Relaxed structures from a DFT study of randomly placed Zr atoms on Al sites in Al3Zr (I4/mmm); D023 structure, 5.8 per 100 lattice sites, or 8% of the Al sites

They can include metastable forms, forms that only their symmetry keeps from distorting, and reference structures, such as a clean host or a free molecule. Many lattices were held, and may come from another functional. Learned potentials proposed many of the starting structures, and made any amorphous part.

A periodic cell (144 Al and 64 Zr atoms), relaxed in PBEsol with the lattice free:
208
Lattice="-8.0825 -12.1282 -0.0086 12.1365 -8.0939 0.0013 0.0069 0.0078 17.1959" pbc="T T T"
Al 4.05 -18.2 0.017
Al 2.007 -16.168 0.012
Al 6.071 -16.166 0.017
Al -4.056 -14.175 -0.001
Al 0.017 -14.152 0.014
Al 4.04 -14.152 0.003
Al -6.055 -12.151 0.013
Al -2.008 -12.16 0.005
Al 2.052 -12.103 0.01
Al -4.045 -10.113 0.016
Al 0.021 -10.135 0.01
Al -2.003 -8.099 0.011
Al 10.081 -8.116 -0.001
Al -4.015 -6.075 0.014
Al 0.008 -6.082 0.004
Zr 6.05 -4.131 0.049
Al -2.046 -4.04 0.003
Al -0.001 -2.033 0.005
Al 6.076 -7.821 0.062
Al 3.987 -6.079 0.066
Al 8.138 -6.074 0.071
Zr 4.06 -16.183 2.028
Zr -8.076 -12.117 2.013
Zr -4.058 -12.103 2.047
Zr -4.046 -8.087 2.035
Zr -0.015 -8.108 2.026
Zr 0.014 -4.067 2.026
Al 2.067 -18.211 2.13
Al -2.028 -14.136 2.082
Al 2.068 -14.123 2.126
Zr 4.078 -12.18 2.098
Zr 8.107 -12.197 2.104
Zr 0.009 -12.111 2.112
Al 2.057 -10.134 2.074
Al 10.112 -10.146 2.095
Zr 3.985 -8.136 2.139
Zr 8.179 -8.133 2.144
Al 1.987 -6.102 2.12
Zr 0.129 -16.093 2.193
Al 6.083 -14.195 2.16
Al -6.064 -10.098 2.165
Al -2.036 -10.1 2.163
Al -2.01 -6.083 2.164
Zr 3.9 -3.971 2.205
Al 1.976 -1.979 2.153
Al 6.091 -10.121 2.294
Zr 6.06 -6.044 2.402
Al -2.037 -15.995 4.232
Al 0.038 -14.086 4.237
Al 4.083 -18.195 4.295
Al 2.157 -16.168 4.306
Al 6.086 -16.18 4.303
Al 4.122 -14.157 4.292
Al -4.112 -14.006 4.287
Al -6.113 -12.073 4.293
Al 2.129 -12.106 4.285
Al 6.104 -12.149 4.328
Al -2.111 -12.048 4.272
Al 8.147 -10.163 4.342
Al -4.074 -10.065 4.29
Al 4.06 -10.14 4.337
Al -0.025 -10.038 4.275
Al 6.089 -8.215 4.316
Al -2.047 -8.073 4.298
Al 1.972 -8.131 4.298
Al 10.189 -8.13 4.3
Al 3.899 -6.191 4.318
Al 8.231 -6.167 4.328
Al -4.039 -6.076 4.297
Al -0.035 -6.101 4.309
Al -1.992 -4.063 4.303
Al 1.883 -4.058 4.312
Al -0.012 -2.016 4.274
Zr -0.039 -16.102 6.229
Zr 0.019 -12.134 6.229
Zr 4.066 -4.059 6.235
Al 4.086 -16.18 6.446
Al -4.055 -8.058 6.441
Al -0.019 -8.117 6.443
Zr 6.075 -6.223 6.443
Al 4.054 -20.214 6.454
Zr 2.08 -18.235 6.531
Zr 2.197 -14.145 6.534
Zr -2.145 -14.003 6.523
Al 8.1 -12.156 6.456
Al 4.094 -12.122 6.456
Al -4.087 -12.049 6.462
Zr 10.092 -10.138 6.519
Al 4.049 -8.124 6.491
Al 8.109 -8.128 6.477
Zr 1.96 -6.169 6.539
Al 0.027 -4.044 6.477
Zr 2.009 -1.949 6.499
Zr 6.093 -14.156 6.561
Zr -6.058 -10.068 6.553
Zr 2.092 -10.072 6.567
Zr 6.09 -10.137 6.588
Zr -2.101 -10.033 6.562
Zr -2.023 -6.077 6.555
Al 1.978 -16.162 8.532
Al 0.007 -14.141 8.481
Al 2.002 -12.132 8.549
Al 0.014 -10.14 8.542
Al 8.071 -6.012 8.514
Al 6.05 -4.043 8.523
Al 4.032 -18.21 8.594
Al 6.084 -16.18 8.595
Al -4.062 -14.174 8.613
Al 4.067 -14.16 8.613
Al -6.041 -12.094 8.595
Al -1.984 -12.088 8.557
Al 6.092 -12.147 8.602
Al -4.041 -10.081 8.607
Al 4.06 -10.138 8.596
Al 8.103 -10.133 8.591
Al -2.014 -8.074 8.601
Al 2.038 -8.097 8.601
Al 6.068 -8.097 8.579
Al 10.076 -8.096 8.599
Al -4.031 -6.063 8.592
Al 0.001 -5.998 8.6
Al 4.055 -6.01 8.582
Al -2.067 -4.038 8.591
Al 2.096 -4.034 8.6
Zr -0.006 -2.021 8.605
Zr 1.969 -18.168 10.595
Zr -1.929 -14.057 10.609
Zr 2.008 -14.14 10.607
Zr 6.025 -14.127 10.605
Zr -6.067 -10.091 10.608
Zr -1.963 -10.108 10.585
Zr 2.04 -10.108 10.607
Zr 6.059 -10.103 10.584
Zr 6.142 -6.152 10.63
Zr -1.968 -6.061 10.622
Al -0.016 -16.155 10.662
Al 4.01 -16.165 10.736
Al 0.037 -12.105 10.699
Al 8.08 -12.144 10.704
Zr 10.071 -10.118 10.673
Al 0.016 -8.118 10.749
Al 4.056 -8.096 10.735
Al 8.094 -8.102 10.708
Zr 1.975 -6.153 10.657
Zr 2.006 -1.937 10.726
Al -4.004 -12.1 10.777
Al 4.026 -12.114 10.751
Al -4.024 -8.071 10.77
Al 12.11 -8.08 10.761
Al 0.033 -4.022 10.763
Zr 4.094 -4.059 10.919
Al 8.104 -10.137 12.834
Al 3.922 -18.168 12.895
Zr 6.044 -16.242 12.927
Al -1.914 -16.139 12.867
Al 2.021 -16.149 12.863
Al -3.979 -14.054 12.89
Al 0.025 -14.11 12.88
Al 4.004 -14.136 12.898
Al -1.973 -12.104 12.872
Al 2.031 -12.113 12.887
Al 6.028 -12.117 12.856
Al -3.912 -10.074 12.878
Al 0.037 -10.116 12.898
Al 4.02 -10.115 12.854
Al -1.942 -8.131 12.887
Al 2.012 -8.124 12.894
Al 6.086 -8.112 12.853
Al 10.132 -8.098 12.886
Zr -4.001 -6.054 12.895
Al -0.005 -6.094 12.913
Al 4.047 -6.147 12.887
Al 8.118 -6.071 12.886
Al -1.946 -4.003 12.905
Al 1.953 -4.044 12.913
Al -0.017 -2.009 12.936
Zr -6.084 -11.986 12.967
Al 6.061 -10.111 14.827
Al -1.957 -10.124 15.021
Al 6.088 -6.038 14.995
Zr 4.016 -4.052 15.027
Al 2.013 -1.991 15.04
Al 2.01 -18.197 15.065
Zr 0.046 -16.162 15.087
Al -1.994 -14.167 15.084
Al 6.084 -14.205 15.054
Al 2.014 -14.125 15.055
Zr 4.028 -12.159 15.103
Zr 8.109 -12.16 15.1
Zr 0.026 -12.118 15.149
Al 2.072 -10.104 15.096
Al 10.107 -10.129 15.089
Zr 8.107 -8.071 15.059
Zr 4.054 -8.047 15.057
Al -1.984 -6.079 15.071
Al 2.017 -6.082 15.073
Zr 3.978 -16.165 15.208
Zr -3.984 -12.129 15.18
Al -6.069 -10.086 15.154
Zr -3.957 -8.129 15.219
Zr 0.032 -8.107 15.185
Zr 12.091 -8.08 15.215
Zr 0.035 -4.065 15.188
Al 6.09 -12.312 17.191
Zr 4.292 -10.098 17.176
Zr 7.89 -10.101 17.173
Al 2.073 -8.114 17.191
Al 2.057 -4.039 17.193

A periodic cell (144 Al and 64 Zr atoms), relaxed in PBEsol with the lattice free:
208
Lattice="10.1172 2.0091 8.6175 2.0124 14.1263 -8.6192 -10.1221 10.0943 8.6119" pbc="T T T"
Zr 2.087 14.218 -6.602
Al -0.018 16.154 -6.509
Al -0.012 14.211 -4.376
Al 2.065 16.187 -4.368
Al 2.112 12.133 -4.323
Al 4.077 14.155 -4.326
Zr 0.044 12.093 -2.275
Zr -0.036 16.156 -2.279
Al 1.994 6.045 -2.18
Al -2.06 14.133 -2.169
Al 2.047 14.146 -2.197
Al 6.064 14.132 -2.155
Al -2.039 18.159 -2.164
Al 2.028 18.183 -2.17
Zr 0 8.104 -2.148
Al 2.032 10.101 -2.138
Zr 4.056 12.1 -2.062
Zr 8.086 16.137 -2.056
Zr 4.111 16.166 -2.109
Zr -4.014 20.116 -2.057
Zr 3.961 8.129 -2.044
Zr -2.009 12.107 -0.05
Al -0.004 2.052 -0.02
Al 2.006 4.032 0.005
Al 4.042 6.035 -0.047
Zr -0.024 6.072 -0.022
Al 2.009 8.096 0.006
Al -2.031 8.159 -0.01
Al 0.062 10.092 -0.05
Al 4.02 10.079 -0.006
Al 6.065 12.112 -0.025
Al 2.009 12.154 0.012
Al -4.054 14.138 0.01
Al 4.016 14.113 0.015
Al 8.123 14.119 0.025
Zr -0.006 14.2 0.011
Al -2.079 16.115 0.021
Al 6.063 16.133 -0.035
Al 10.096 16.114 0.031
Zr 2.01 16.16 0.006
Al -4.043 18.146 0.031
Zr -0.005 18.065 -0.012
Al 4.055 18.192 -0.006
Al 2.01 20.146 0.014
Al -6.076 20.224 -0.042
Al -2.036 20.178 0
Al -4.078 22.212 -0.049
Zr 4.068 4.027 2.039
Zr 4.089 8.029 2.008
Zr 4.172 12.012 2.033
Zr 8.022 12.018 2.046
Zr 8.011 16.226 2.016
Zr -8.047 20.116 2.039
Zr -4.109 20.201 2.03
Al 2.05 2.04 2.133
Zr 0 4.021 2.078
Al 2.033 6.043 2.118
Al 6.08 6.035 2.127
Al -2.035 6.054 2.133
Zr -4.1 8.063 2.052
Zr -0.01 8.067 2.1
Al 6.095 10.007 2.138
Al 2.051 10.065 2.135
Zr -0.079 12.018 2.116
Zr -4.133 12.115 2.086
Al -2.081 14.107 2.131
Al 6.086 14.126 2.114
Zr -4.118 16.135 2.148
Zr 4.146 16.221 2.096
Al 6.067 18.216 2.131
Zr -0.006 20.206 2.078
Zr 4.048 20.212 2.069
Al -6.1 22.233 2.118
Al -2.058 22.222 2.119
Al -2.077 10.086 2.165
Al -6.12 14.122 2.15
Al -6.091 18.148 2.158
Al -2.073 18.198 2.165
Al 2.021 18.163 2.166
Zr 10.111 14.127 2.325
Zr -0.096 16.194 2.265
Zr 2.041 14.122 2.402
Al 4.066 2.029 4.303
Al 6.078 4.029 4.292
Al -2.023 4.086 4.255
Al 2.054 4.076 4.298
Al -4.066 6.034 4.298
Al 4.071 6.039 4.286
Al 8.082 6.044 4.285
Al 0.021 6.08 4.349
Al -2.087 8.008 4.313
Al 2.101 8.026 4.293
Al 6.082 8.031 4.299
Al -6.015 8.075 4.306
Al 10.1 8.051 4.277
Al 4.125 9.983 4.299
Al 8.073 10.022 4.292
Al -4.035 10.074 4.304
Zr 2.06 12.008 4.322
Al 6.064 12.047 4.32
Al 10.106 12.016 4.282
Al -6.092 12.099 4.295
Al -4.069 14.047 4.294
Al 4.129 14.138 4.338
Al 7.986 14.134 4.264
Al -6.181 16.129 4.294
Al -2.042 16.16 4.339
Al 6.068 16.195 4.305
Al -8.112 18.145 4.289
Al -4.1 18.213 4.315
Al 4.051 18.206 4.319
Al 8.041 18.2 4.281
Al -6.065 20.198 4.311
Zr -2.021 20.249 4.31
Al 2.001 20.182 4.328
Al 6.056 20.176 4.31
Al 4.034 22.138 4.31
Al -4.092 22.264 4.29
Al 0.024 22.253 4.309
Al -2.045 24.206 4.283
Zr -0.029 10.033 4.362
Al -2.092 12.086 4.354
Al -0.069 14.088 4.38
Al 2.053 16.25 4.37
Al 0.026 18.197 4.364
Zr -4.096 16.106 6.276
Al 4.072 4.049 6.439
Al 8.099 8.057 6.435
Al 8.065 12.097 6.398
Al -4.058 20.172 6.438
Al 8.058 4.033 6.471
Zr 10.106 5.996 6.492
Zr -2.051 6.079 6.535
Al 4.084 8.031 6.452
Al -4.081 8.055 6.479
Al -8.121 12.072 6.468
Al -4.041 12.143 6.459
Al 0.017 12.063 6.492
Al 4.037 12.066 6.531
Zr -6.177 14.033 6.548
Zr 6.012 14.12 6.507
Al -0.002 16.15 6.455
Al 4.052 16.171 6.486
Al -0.006 20.174 6.492
Al 4.031 20.185 6.465
Al -0.003 24.229 6.474
Zr 6.068 6.039 6.562
Zr 2.072 6.058 6.578
Al 0.004 8.046 6.558
Zr 2.073 10.003 6.649
Zr -2.081 10.059 6.633
Zr 6.065 10.05 6.584
Zr -5.993 10.162 6.57
Zr -1.972 14.077 6.598
Zr 2.034 14.155 6.567
Zr -1.989 18.197 6.594
Zr 2.046 18.159 6.614
Zr 6.018 18.196 6.566
Zr 1.964 22.147 6.585
Zr -2.031 22.237 6.59
Al 6.083 4.044 8.589
Al 8.094 6.032 8.595
Al 4.054 6.061 8.616
Al -2.03 8.052 8.639
Al 6.135 8.066 8.611
Al -8.094 10.069 8.56
Al -4.046 10.086 8.629
Al 4.036 10.065 8.646
Al -6.079 12.118 8.626
Al -2.023 12.103 8.629
Al 2.013 12.088 8.639
Al 6.026 12.1 8.623
Al 0.007 14.115 8.623
Al 4.03 14.116 8.625
Al -4.066 14.158 8.568
Al -2.074 16.141 8.566
Al 2.027 16.121 8.616
Al -4.066 18.109 8.563
Al -0.001 18.14 8.612
Al 4.049 18.138 8.641
Al -2.028 20.169 8.62
Al 2.016 20.163 8.624
Al 2.008 24.225 8.611
Al 2.017 8.059 8.655
Al 0.007 10.083 8.658
Al -0.01 22.224 8.664
Zr 6.062 6.048 10.635
Zr -6.08 10.122 10.632
Zr -2.03 14.122 10.632
Zr -2.019 18.135 10.63
Zr 2.003 18.148 10.64
Zr -2.021 10.112 10.654
Zr 2.011 10.083 10.745
Zr 1.988 14.102 10.659
Al -0.003 8.081 10.782
Al 4.049 8.057 10.799
Al -4.048 12.117 10.786
Al -0.019 12.109 10.792
Al 4.015 12.096 10.774
Al -0.014 16.128 10.781
Al -0.015 20.159 10.775
Al -0.081 10.112 12.919
Al -2.058 12.124 12.918
Al 1.994 12.176 12.907
Al -0.044 14.123 12.911
Al 1.978 16.119 12.908
Zr 2.01 10.108 14.896
Zr -0.093 12.18 15.177

A periodic cell (144 Al and 64 Zr atoms), relaxed in PBEsol with the lattice free:
208
Lattice="-12.1453 4.0297 -0.0062 -4.0521 -16.1301 -0.0073 0.0106 0.0052 17.2356" pbc="T T T"
Al -7.705 -14.116 0.008
Zr -4.231 -14.059 -0.001
Zr -10.068 -12.379 0.025
Al -14.207 -12.08 0.004
Al -6.108 -11.971 0.023
Al -12.124 -10.159 0.015
Al -8.115 -10.118 0.003
Al -10.134 -8.046 0.008
Al -6.082 -8.037 -0.004
Al -8.041 -6.053 -0.005
Al -4.109 -6.06 -0.003
Al -10.123 -4.04 0.004
Al -12.16 -2.016 0
Al -8.028 -1.948 -0.006
Al -10.121 0.003 -0.005
Zr -6.006 0.316 0.021
Al -8.296 2.034 0.025
Zr -12.127 -4.022 2.042
Zr -8.16 -3.964 2.045
Zr -3.999 -3.991 2.048
Zr -12.168 -0.061 2.005
Al -14.173 -10.072 2.072
Al -10.134 -10.134 2.093
Al -6.071 -10.027 2.098
Zr -12.105 -8.062 2.064
Zr -8.193 -8.11 2.066
Zr -3.977 -8.108 2.097
Al -14.131 -6.061 2.149
Al -2.036 -6.067 2.135
Al -6.069 -1.977 2.067
Al -2.019 -2.035 2.098
Zr -8.115 -0.005 2.107
Zr -4.008 0 2.144
Zr -0.01 -0.012 2.104
Al -10.157 1.993 2.127
Zr -12.176 -12.11 2.18
Zr -8.061 -12.093 2.176
Zr -4.038 -12.071 2.193
Al -10.123 -6.035 2.158
Al -10.124 -2.016 2.154
Al -6.044 -14.103 2.312
Zr -6.085 -6.056 2.345
Al -6.062 1.999 2.437
Al -14.223 -12.03 4.282
Al -10.044 -12.039 4.333
Al -6.068 -12.04 4.347
Al -4.028 -10.071 4.35
Al -12.14 -10 4.285
Al -8.086 -10.045 4.325
Al -6.064 -8.136 4.332
Al -14.129 -8.006 4.323
Al -10.139 -8.032 4.316
Al -3.974 -6.065 4.32
Al -12.125 -6.028 4.321
Al -8.167 -6.023 4.323
Al -14.134 -4.063 4.314
Al -2.053 -4.098 4.326
Al -10.14 -4.015 4.309
Al -6.065 -3.955 4.304
Al -12.154 -2.02 4.324
Al -8.097 -2.021 4.316
Al -4.008 -2.029 4.303
Al -10.103 -0.087 4.317
Al -8.128 1.938 4.339
Zr -12.174 1.959 4.279
Al -8.061 -14.126 4.373
Al -4.074 -14.072 4.376
Al -6.075 -0.082 4.363
Al -2.042 0.015 4.355
Zr -12.136 -12.073 6.291
Al -8.071 -12.075 6.485
Al -4.075 -12.035 6.494
Zr -14.275 -9.962 6.521
Zr -10.003 -9.975 6.54
Al -12.13 -8.066 6.485
Al -4.041 -8.075 6.476
Al -8.065 -8.012 6.488
Zr -6.054 -6.043 6.507
Al -4.044 -4.052 6.457
Al -12.143 -4.04 6.451
Al -8.092 -4.032 6.45
Al -12.182 -0.051 6.473
Al -8.085 -0.007 6.514
Al -4.031 -0.028 6.475
Al -0.021 0.001 6.452
Zr -10.205 1.916 6.523
Zr -5.973 1.939 6.546
Zr -6.084 -14.082 6.614
Zr -6.071 -10.045 6.599
Zr -2.047 -6.093 6.598
Zr -14.157 -6.035 6.596
Zr -10.108 -6.023 6.574
Zr -10.119 -2.053 6.595
Zr -6.06 -2.054 6.575
Zr -2.052 -2.032 6.612
Al -14.266 -12.092 8.542
Al -8.09 -14.117 8.615
Al -4.057 -14.098 8.616
Al -10.032 -12.086 8.562
Al -6.063 -12.07 8.624
Zr -12.145 -10.192 8.609
Al -8.071 -10.05 8.624
Al -4.03 -10.064 8.639
Al -2.027 -8.08 8.64
Al -14.173 -8.045 8.635
Al -10.101 -8.041 8.621
Al -6.056 -8.02 8.627
Al -12.146 -6.06 8.629
Al -4.072 -6.055 8.625
Al -8.072 -6.037 8.616
Al -6.066 -4.059 8.613
Al -2.04 -4.062 8.621
Al -10.112 -4.04 8.615
Al -12.154 -2.036 8.613
Al -8.086 -2.021 8.607
Al -4.045 -2.031 8.611
Al -10.13 -0.01 8.61
Al -6.072 -0.015 8.619
Al -2.018 -0.001 8.619
Al -12.162 2 8.616
Zr -8.093 2.135 8.637
Zr -6.081 -14.116 10.62
Zr -6.045 -2.066 10.639
Zr -10.142 -2.038 10.622
Zr -2.026 -2.032 10.642
Zr -9.995 -14.137 10.669
Zr -6.064 -10.051 10.656
Zr -14.244 -10.042 10.687
Zr -10.035 -10.044 10.665
Al -12.131 -8.077 10.731
Zr -2.036 -6.063 10.663
Zr -14.162 -6.039 10.72
Zr -10.107 -6.027 10.664
Zr -6.073 -6.028 10.728
Al -8.089 -0.019 10.662
Zr -10.273 1.99 10.675
Al -12.147 -12.057 10.807
Al -8.056 -12.073 10.755
Al -4.07 -12.072 10.765
Al -4.047 -8.056 10.784
Al -8.079 -8.036 10.758
Al -12.138 -4.028 10.779
Al -8.099 -4.019 10.768
Al -4.037 -4.036 10.783
Al -12.188 -0.046 10.769
Al -4.022 -0.047 10.765
Al -0.046 0.019 10.757
Zr -8.156 1.978 12.786
Al -8.07 -14.14 12.861
Al -4.055 -14.137 12.856
Al -14.222 -12.064 12.894
Al -10.098 -12.087 12.855
Al -6.096 -12.081 12.881
Al -12.099 -10.11 12.902
Al -8.119 -10.092 12.908
Al -4.105 -10.086 12.881
Al -14.108 -8.163 12.872
Al -10.117 -8.092 12.9
Al -6.112 -8.124 12.899
Al -12.044 -6.054 12.88
Al -8.181 -6.019 12.895
Al -3.983 -5.999 12.912
Al -14.127 -3.96 12.888
Al -10.121 -3.977 12.913
Al -2 -4.014 12.918
Al -6.075 -3.924 12.917
Al -12.143 -1.989 12.917
Al -4.028 -2.011 12.915
Al -8.1 -1.946 12.881
Al -10.204 -0.044 12.901
Al -6.038 -0.041 12.873
Al -2.009 -0.033 12.891
Al -12.156 2.003 12.914
Zr -14.107 -6.078 14.825
Al -6.068 2.016 14.825
Al -6.04 -14.143 14.914
Zr -6.117 -6.023 14.873
Zr -4.087 -12.142 15.019
Zr -12.16 -12.13 15.117
Zr -8.042 -12.119 15.086
Al -10.096 -10.174 15.149
Al -6.084 -10.049 15.126
Zr -4.048 -8.041 15.102
Al -10.123 -6.036 15.081
Al -2.012 -6.028 15.097
Al -10.124 -1.969 15.085
Al -2.005 -2.019 15.086
Zr -8.105 0.019 15.134
Zr -3.982 -0.004 15.103
Zr -0.002 -0.029 15.129
Al -10.136 2.001 15.081
Al -14.175 -10.098 15.166
Zr -12.027 -8.162 15.161
Zr -8.194 -8.124 15.16
Zr -3.975 -3.97 15.171
Zr -12.062 -3.944 15.175
Zr -8.166 -3.929 15.172
Al -6.041 -1.964 15.156
Zr -12.167 -0.007 15.198
Zr -3.989 -10.138 17.193
Al -14.143 -8.121 17.18
Al -12.237 -6.066 17.189
Al -6.066 -4.081 17.227
Al -14.149 -4.024 17.177
Al -2.03 -4.014 17.228
Al -4.098 -1.978 17.229
Al -2.004 -0.133 17.232
Al -12.102 2.018 17.218
